Relaxed structures: amorphous Sn58Zn28Ga14 oxide

A learned potential made each cell by melting and quenching, and DFT then relaxed it at 0 K.

A cell of the glass, with its volume free (Ga6O64Sn22Zn11), relaxed in r2SCAN+rVV10:
103
Lattice="10.8421 0 0 0 10.8421 0 0 0 10.8421" pbc="T T T"
O 10.671 7.693 0.12
O 6.023 9.399 0.151
O 10.001 4.982 0.266
O 3.207 7.893 0.448
Sn 9.966 9.632 0.485
Sn 1.829 1.261 0.683
Ga 4.171 9.502 0.661
O 10.722 2.364 0.849
Zn 3.661 4.02 0.844
O 1.676 5.163 0.782
O 5.726 3.719 0.908
Sn 9.038 6.672 0.988
Sn 1.448 7.285 1.374
O 5.978 0.875 1.484
O 7.35 5.775 1.516
O 8.397 8.537 1.471
O 3.232 10.829 1.611
O 8.328 3.014 1.738
O 8.912 0.084 1.774
O 2.725 2.712 1.887
Zn 0.256 4.595 2.04
O 0.696 9.108 1.983
Sn 6.935 9.967 1.999
O 10.442 6.455 2.525
O 5.296 8.732 2.476
O 0.864 0.912 2.646
Zn 4.381 1.456 2.598
Sn 9.749 1.713 2.594
Sn 6.798 4.13 2.642
O 2.627 6.603 2.812
O 10.787 3.356 3.459
Zn 1.703 2.57 3.585
O 5.619 2.75 3.642
O 5.426 5.408 3.595
Ga 5.636 7.259 3.554
Sn 1.289 10.008 3.644
O 6.552 10.493 3.944
O 8.047 4.642 4.159
O 8.809 1.884 4.386
Zn 10.269 7.1 4.419
O 3.275 1.986 4.463
O 7.147 7.552 4.643
O 1.115 8.206 4.597
Zn 4.854 9.717 4.598
O 2.971 10.319 4.584
Sn 2.694 6.974 4.734
O 10.731 10.762 4.829
O 2.742 4.727 4.939
O 4.456 7.772 4.945
Sn 4.422 3.591 5.047
Zn 7.482 0.708 5.198
Sn 9.456 3.642 5.161
O 10.557 5.35 5.289
Zn 6.952 5.681 5.422
Ga 3.152 0.819 6.009
O 9.631 8.031 6.01
O 0.326 2.948 6.239
O 5.768 4.345 6.273
Ga 7.74 8.258 6.293
Sn 1.257 4.766 6.395
O 4.678 10.65 6.446
Sn 10.315 9.91 6.515
O 8.246 10.098 6.48
O 2.05 6.569 6.585
O 7.24 1.559 6.917
O 3.733 2.538 6.857
O 8.464 4.04 6.95
O 7.445 6.595 7.116
O 1.73 0.53 7.202
Ga 6.782 3.241 7.402
O 9.862 0.702 7.82
Zn 0.909 7.44 7.852
Sn 0.534 1.97 8.023
O 3.833 8.086 8.012
O 10.623 5.778 8.11
O 6.684 8.989 8.063
O 0.405 9.175 8.085
O 1.914 4.079 8.17
Sn 4.824 9.803 8.222
Sn 8.658 5.646 8.302
Sn 7.888 0.238 8.382
Sn 3.651 3.062 8.807
O 5.699 3.168 8.89
Zn 1.773 10.145 8.986
O 5.955 0.448 9.052
O 10.417 3.364 9.132
O 1.781 6.697 9.427
O 1.872 1.987 9.549
O 7.831 4.359 9.587
Sn 3.762 6.875 9.568
Sn 0.819 4.972 9.749
O 3.527 10.177 9.735
Ga 7.055 8.319 9.811
O 8.572 9.729 9.792
O 3.799 4.844 9.891
O 5.713 6.879 9.932
O 8.365 6.977 9.866
O 7.971 1.654 10.016
Sn 5.986 1.851 10.562
O 4.004 2.107 10.564
Zn 6.355 5.226 10.602
O 0.648 10.711 10.567
Sn 9.11 3.157 10.67

A cell of the glass, with its volume free (Ga4O61Sn22Zn11), relaxed in r2SCAN+rVV10:
98
Lattice="10.715 0 0 0 10.715 0 0 0 10.715" pbc="T T T"
O 8.842 4.648 0.069
O 7.045 7.172 0.151
Ga 0.431 8.116 0.15
O 5.773 4.124 0.325
O 5.78 1.397 0.928
O 2.579 2.053 0.882
O 10.562 2.825 0.876
O 9.371 0.334 1.087
O 2.065 8.314 1.142
Zn 5.367 10.247 1.142
Sn 4.4 2.856 1.189
Zn 6.011 5.847 1.199
Zn 7.868 8.591 1.199
Sn 7.72 1.449 1.402
O 4.399 6.965 1.553
O 9.822 8.353 1.593
Zn 2.494 5.651 1.68
O 1.122 0.086 1.9
Sn 9.705 4.275 1.913
O 0.592 5.816 1.888
Zn 1.108 2.045 2.16
O 7.097 10.219 2.203
O 3.581 4.3 2.432
Ga 10.239 10.085 2.447
O 8.229 2.887 2.641
O 8.843 5.882 2.77
O 4.303 10.047 2.76
Sn 2.325 9.536 2.887
O 5.984 5.443 3.226
O 5.063 2.425 3.293
Sn 10.53 7.062 3.273
Zn 4.85 7.62 3.338
O 0.088 3.33 3.353
O 6.741 7.931 3.542
O 0.577 8.878 3.67
O 9.205 0.096 3.78
O 2.467 0.708 4.039
O 3.106 8.043 4.066
Sn 7.558 9.688 4.137
Sn 4.512 0.765 4.24
Zn 9.394 2.06 4.21
Sn 4.622 4.252 4.233
Sn 7.566 6.058 4.362
O 0.969 6.099 4.685
O 9.096 7.572 4.655
O 6.224 0.191 5.002
Zn 0.181 4.341 5.095
O 3.147 3.314 5.226
O 8.859 4.769 5.37
O 4.147 6.066 5.55
O 0.283 2.49 5.671
O 6.163 4.401 5.658
O 8.252 1.844 5.795
Sn 2.352 7.138 5.761
Sn 2.013 1.52 5.88
O 8.024 9.587 6.062
O 3.909 0.714 6.189
O 7.085 6.912 6.164
O 0.797 0.099 6.696
Sn 7.819 3.593 6.697
Sn 8.959 7.967 6.651
Ga 7.192 0.51 6.874
O 2.921 8.775 6.86
Zn 2.995 4.092 7.005
O 0.224 7.967 6.958
Zn 10.06 1.501 7.104
Sn 5.591 5.936 7.122
O 1.922 5.724 7.205
O 2.296 2.444 7.634
Ga 4.079 10.192 7.552
O 6.516 2.231 7.664
O 9.473 3.406 7.836
O 5.892 10.032 7.821
O 8.769 0.275 7.925
Sn 1.264 9.394 8.018
O 4.477 4.59 8.084
O 7.084 4.865 8.262
O 8.217 7.71 8.476
O 5.088 7.287 8.571
O 2.752 10.652 8.836
Sn 5.774 3.425 9.105
Sn 1.447 5.822 9.123
Sn 6.494 8.587 9.199
O 0.187 1.42 9.31
O 2.038 7.876 9.256
Sn 2.209 1.923 9.538
O 1.11 3.907 9.497
O 10.695 9.454 9.637
Sn 9.266 0.16 9.801
O 4.196 2.416 9.785
Sn 9.88 3.223 9.757
Zn 8.504 6.251 9.803
O 10.527 6.621 9.927
O 8.191 1.983 10.181
O 7.606 9.802 10.311
O 4.865 9.201 10.375
O 2.944 5.759 10.457
Sn 3.625 7.668 10.533

A cell of the glass, with its volume free (Ga6O63Sn22Zn10), relaxed in r2SCAN+rVV10:
101
Lattice="11.0076 0 0 0 11.0076 0 0 0 11.0076" pbc="T T T"
O 5.241 1.055 0.105
O 4.847 6.867 0.142
Ga 6.679 10.809 0.051
O 8.188 0.85 0.418
Ga 9.478 7.421 0.646
O 0.854 0.196 0.726
O 9.839 5.364 0.693
O 9.85 9.47 0.726
Sn 1.526 2.149 0.823
O 6.454 3.601 0.841
Zn 8.311 2.781 0.856
O 0.343 7.517 0.908
Zn 6.487 7.669 1.23
O 3.771 3.972 1.374
Sn 0.768 5.567 1.353
Ga 4.108 5.754 1.484
O 6.26 9.68 1.471
Sn 4.922 2.425 1.551
Ga 0.6 9.287 1.59
O 3.147 1.444 1.928
O 1.027 3.637 2.018
O 2.349 9.384 2.144
O 2.451 6.167 2.309
O 8.461 7.509 2.259
O 9.181 2.827 2.525
O 5.428 6.462 2.585
O 6.33 1.546 2.67
Sn 2.52 11.004 3.178
O 10.97 5.849 3.292
Ga 9.027 8.967 3.33
O 0.837 1.212 3.42
O 10.767 9.635 3.35
Sn 6.188 10.518 3.373
Zn 10.93 3.059 3.513
O 8.142 10.551 3.602
Zn 9.035 6.076 3.654
Sn 7.862 2.462 3.911
O 4.337 10.982 4.119
O 5.955 8.684 4.194
O 7.824 4.546 4.32
Sn 4.671 7.083 4.289
Sn 1.653 5.785 4.374
O 3.576 5.239 4.649
Sn 10.87 0.126 4.803
O 2.799 7.68 4.764
O 9.105 7.776 4.786
O 9.582 1.918 4.972
O 6.715 1.465 5.141
O 0.816 3.942 5.069
O 1.895 10.514 5.105
O 3.227 2.151 5.596
Zn 7.329 8.057 5.626
O 5.843 6.594 5.8
Sn 3.552 0.215 6.087
Zn 3.821 4.112 6.158
Sn 7.081 5.06 6.157
O 0.878 6.604 6.175
O 9.888 10.142 6.178
Ga 1.627 2.758 6.289
Zn 10.346 8.116 6.402
O 5.603 3.771 6.519
O 0.439 1.336 6.581
O 4.045 9.28 6.697
O 7.156 9.622 6.725
O 8.318 6.444 6.765
Sn 2.485 7.964 6.762
O 8.072 3.485 6.935
Sn 6.519 2.023 7.017
Sn 9.692 2.326 6.986
O 5.204 0.509 7.233
O 2.276 4.099 7.427
O 0.996 8.986 7.425
Zn 0.407 5.289 7.504
O 8.257 1.135 7.665
O 2.668 0.661 7.929
Sn 8.715 10.21 7.902
Sn 5.635 9.604 8.034
Zn 0.943 10.796 8.007
O 10.792 3.477 8.131
O 3.26 6.723 8.083
O 9.382 8.39 8.203
O 6.169 7.766 8.511
O 6.71 5.392 8.708
Sn 8.222 6.858 8.736
O 5.697 2.251 8.875
O 10.02 5.861 8.882
O 10.288 0.036 8.98
Sn 4.85 6.475 9.204
Zn 2.617 4.022 9.346
O 7.174 10.254 9.348
Sn 4.067 0.959 9.398
O 4.449 4.568 9.641
O 4.436 10.036 9.56
Sn 6.371 3.826 9.88
O 8.35 3.425 9.983
Sn 10.215 4.21 10.018
O 2.726 2.215 10.215
O 1.191 4.712 10.478
O 7.927 7.303 10.666
Sn 10.018 0.314 10.929
O 10.673 2.341 10.888

A cell of the glass, with its volume free (Ga6O63Sn22Zn10), relaxed in r2SCAN+rVV10:
101
Lattice="10.8525 0 0 0 10.8525 0 0 0 10.8525" pbc="T T T"
Zn 4.135 5.407 0.277
O 6.042 0.72 0.373
O 8.646 10.771 0.543
O 10.715 2.569 0.713
Sn 5.677 2.794 0.725
O 10.599 5.31 0.679
Zn 8.338 6.518 0.764
O 5.228 8.751 0.934
Sn 1.991 2.886 0.98
O 5.784 4.696 1.205
O 2.669 10.088 1.308
O 9.453 8.157 1.447
Sn 10.351 0.737 1.485
Sn 3.402 8.203 1.482
O 3.878 2.671 1.625
O 8.646 4.223 1.725
Ga 7.202 0.383 1.838
O 1.504 7.395 1.812
O 3.986 6.337 2.164
O 7.145 6.8 2.258
O 1.413 1.525 2.448
O 6.354 2.09 2.525
Ga 10.337 4.722 2.494
O 1.401 4.151 2.58
Ga 5.707 5.769 2.717
O 0.265 10.131 2.655
O 8.821 1.099 2.782
Sn 10.796 8.149 2.894
Zn 2.221 5.873 3.01
Zn 8.058 2.976 3.082
Zn 7.682 8.276 3.333
Sn 2.185 10.623 3.345
Zn 4.596 2.176 3.438
O 6.824 10.16 3.361
O 10.788 6.214 3.537
O 3.481 8.823 3.468
O 4.033 0.403 3.976
O 10.112 3.531 4.02
Sn 1.216 2.953 4.291
O 3.291 3.204 4.384
O 5.423 5.084 4.446
O 9.399 8.358 4.366
Zn 7.973 0.552 4.636
O 6.165 7.881 4.633
Sn 5.118 9.619 4.568
O 1.17 9.069 4.687
O 8.163 5.416 4.792
O 2.663 6.198 4.831
O 1.304 1.029 4.922
O 7.513 2.402 4.919
Zn 9.862 6.388 5.231
Zn 2.641 7.95 5.337
Sn 3.651 4.715 5.641
Sn 6.579 6.255 5.761
Sn 8.606 3.715 5.871
O 1.507 4.105 5.972
Sn 10.492 9.313 6.007
O 8.803 10.365 6.008
O 3.856 9.1 6.148
O 6.101 10.38 6.25
O 10.075 2.454 6.497
Ga 1.574 0.974 6.746
O 10.741 7.471 6.676
O 9.715 5.113 6.92
O 4.845 6.065 6.867
O 3.375 0.92 7.009
O 7.743 7.383 7.033
O 7.038 4.482 7.076
O 4.096 3.682 7.342
Sn 7.581 9.444 7.374
O 0.32 10.663 7.359
Sn 0.342 3.867 7.644
Sn 4.438 10.223 7.697
Zn 9.696 1.162 7.956
O 1.597 2.356 8.044
Sn 5.54 4.753 8.318
Sn 9.684 6.752 8.324
O 9.266 8.889 8.407
O 8.041 0.324 8.485
O 5.907 9.094 8.535
O 5.267 1.055 8.65
Sn 3.566 2.207 8.647
O 0.647 5.531 8.737
O 9.911 2.948 8.975
O 3.117 9.801 9.126
Ga 6.886 1.109 9.607
O 8.619 5.606 9.74
O 5.463 6.131 9.727
O 4.805 3.471 9.767
O 10.81 7.674 9.888
Sn 5.882 7.994 10.158
O 2.585 1.568 10.346
O 7.435 2.783 10.365
O 7.795 8.066 10.387
Ga 2.152 10.582 10.427
Sn 9.534 9.159 10.468
Sn 9.249 3.841 10.61
Sn 1.24 6.268 10.566
O 3.044 7.185 10.559
O 0.267 10.543 10.655
O 2.387 4.551 10.78

A cell of the glass, with its volume free (Ga4O61Sn22Zn11), relaxed in r2SCAN+rVV10:
98
Lattice="10.6449 0 0 0 10.6449 0 0 0 10.6449" pbc="T T T"
O 0.345 2.895 0.38
O 6.493 5.141 0.389
O 9.048 5.376 0.409
Sn 3.737 1.375 0.523
O 8.748 8.334 0.517
O 8.17 2.793 0.617
Sn 2.332 8.978 0.593
O 3.944 5.26 1.032
Sn 0.528 1.092 1.154
Ga 7.434 1.195 1.159
O 9.26 0.327 1.373
O 5.369 2.054 1.448
Ga 2.227 5.67 1.429
Zn 5.31 3.969 1.483
O 3.803 10.098 1.474
Zn 9.682 3.789 1.62
O 5.912 7.487 1.579
Zn 7.479 6.289 1.838
O 0.963 9.854 1.827
O 2.574 7.459 1.948
O 2.374 1.746 2.038
O 10.59 7.306 1.968
Sn 9.547 9.093 2.275
O 6.785 10.421 2.298
Zn 5.335 9.07 2.363
O 1.195 4.693 2.594
O 10.538 2.253 2.907
O 8.568 4.832 2.914
O 7.636 2.113 3.1
O 5.851 4.815 3.236
O 8.286 7.764 3.216
Zn 2.909 0.045 3.28
Zn 9.727 6.206 3.466
Zn 1.601 7.511 3.645
Sn 1.662 3.041 3.684
Sn 6.196 0.814 3.919
O 10.177 10.213 3.88
Sn 9.234 1.345 4.147
O 3.549 3.608 4.103
O 4.696 10.194 4.121
Sn 7.346 3.983 4.296
O 5.18 7.448 4.353
Sn 4.467 5.573 4.484
O 2.221 9.168 4.521
O 2.062 1.216 4.656
Zn 7.086 7.581 4.69
O 0.151 6.878 4.81
O 2.685 6.275 4.907
O 7.769 0.086 4.95
O 5.924 2.458 5.022
O 8.786 3.029 5.25
Zn 3.931 8.645 5.308
O 7.391 5.683 5.429
O 0.96 3.688 5.453
Sn 0.933 10.357 5.494
Ga 4.207 2.858 5.683
O 10.172 1.116 5.993
Sn 1.088 5.616 6.06
O 4.725 4.589 6.223
O 10.066 9.205 6.331
O 7.593 8.111 6.572
O 9.884 5.053 6.67
Sn 8.354 10.31 6.841
Sn 9.828 2.902 7.007
O 4.191 7.925 7.049
O 4.057 1.742 7.082
Sn 8.452 6.339 7.093
O 1.43 7.463 7.242
O 6.359 10.272 7.375
O 1.638 10.254 7.484
O 8.127 1.601 7.594
Zn 5.875 8.393 7.706
Zn 5.563 4.535 7.906
O 2.006 5.033 7.866
O 0.97 2.363 8.001
Sn 0.169 8.78 8.139
O 7.317 5.318 8.304
Sn 3.027 6.83 8.257
Sn 2.607 1.189 8.379
Sn 6.179 1.216 8.539
O 9.639 7.112 8.604
O 9.072 9.777 8.695
O 9.67 3.771 8.859
O 4.535 5.76 8.937
O 6.179 3.098 9.081
O 4.376 0.591 9.382
Sn 1.129 3.843 9.413
O 6.437 7.985 9.481
O 2.903 2.771 9.792
Sn 7.876 4.139 9.852
Ga 7.725 9.235 9.938
O 3.492 7.886 9.974
O 0.797 8.414 10.013
O 6.997 0.289 10.185
O 1.928 0.331 10.304
O 1.223 5.641 10.443
Sn 5.168 6.674 10.601
Sn 10.177 6.9 10.611

A cell of the glass, with its volume free (Ga6O64Sn22Zn11), relaxed in r2SCAN+rVV10:
103
Lattice="10.8306 0 0 0 10.8306 0 0 0 10.8306" pbc="T T T"
Zn 0.195 7.405 0.094
O 1.892 0.835 0.184
O 9.227 8.191 0.214
Sn 7.107 7.817 0.379
Sn 3.472 8.018 0.424
O 9.248 3.332 0.547
O 10.528 5.536 0.535
O 2.315 3.634 0.936
O 7.393 9.81 1.008
O 3.288 6.086 1.073
O 1.549 8.377 1.052
O 6.793 1.796 1.195
Sn 5.658 0.057 1.494
O 5.023 4.203 1.649
Zn 0.797 9.961 1.744
O 4.61 9.011 1.787
Sn 2.518 1.886 1.901
Ga 9.828 4.438 1.925
O 8.102 5.044 2.178
O 4.318 1.236 2.256
O 6.765 7.466 2.31
O 9.857 0.069 2.367
Zn 6.743 3.47 2.362
O 1.535 0.486 2.827
Sn 8.38 9.729 2.849
Sn 3.596 5.024 2.904
O 9.328 8.024 3.095
O 10.737 3.527 3.211
Zn 9.882 1.749 3.443
Ga 5.374 8.299 3.438
O 6.511 10.306 3.384
O 2.672 3.132 3.486
Sn 8.035 6.439 3.589
O 7.877 2.524 3.725
O 4.394 6.703 3.801
O 2.017 5.73 4.006
O 9.988 6.061 4.204
O 1.339 8.581 4.235
O 4.751 4.147 4.481
Zn 6.797 1.051 4.56
O 4.111 9.082 4.601
Zn 1.37 10.55 4.588
O 7.317 5.054 4.832
O 6.774 7.633 4.803
Sn 0.45 4.658 4.88
Sn 10.417 7.986 5.014
O 8.772 9.559 5.025
O 10.735 1.025 5.057
Sn 2.851 7.409 5.141
O 5.057 1.201 5.248
Sn 3.606 2.599 5.193
Ga 8.003 3.323 5.513
O 2.594 0.82 5.666
Sn 5.624 5.372 5.866
O 9.734 3.844 6.015
O 7.949 1.442 6.082
O 1.698 3.591 6.08
Sn 4.22 10.381 6.15
O 0.871 6.515 6.168
Sn 9.461 0.165 6.357
O 3.805 6.094 6.435
O 0.199 9.487 6.535
O 9.18 7.296 6.562
Sn 7.443 8.341 6.597
Zn 1.109 1.771 6.65
O 6.511 3.694 6.741
O 2.905 8.847 6.784
O 5.957 9.587 6.856
O 3.936 3.226 7.086
O 6.462 6.635 7.345
Zn 2.747 4.737 7.506
O 10.29 1.381 7.734
Ga 10.556 6.591 7.655
O 8.552 9.8 7.704
O 4.522 0.596 7.908
Zn 9.817 3.365 7.919
Sn 5.483 2.645 8.189
Sn 1.487 9.204 8.169
O 1.874 0.491 8.31
O 10.139 5.201 8.668
Zn 6.116 10.325 8.713
O 6.809 1.344 8.949
O 0.663 7.526 8.91
O 8.159 3.578 9.076
Ga 6.125 6.165 9.084
O 0.512 3.011 9.33
O 5.41 4.498 9.271
O 2.631 5.136 9.362
O 7.156 8.764 9.396
Sn 3.44 0.495 9.645
Sn 0.342 1.113 9.611
O 2.993 9.21 9.627
O 0.124 9.918 9.576
Sn 8.969 9.631 9.689
O 4.147 2.411 9.854
Ga 9.025 4.909 10.138
O 7.609 6.105 10.228
O 9.249 0.7 10.333
Zn 1.065 4.518 10.333
Sn 7.897 2.145 10.437
O 5.241 7.247 10.385
O 5.073 10.558 10.463
Sn 3.946 4.341 10.701
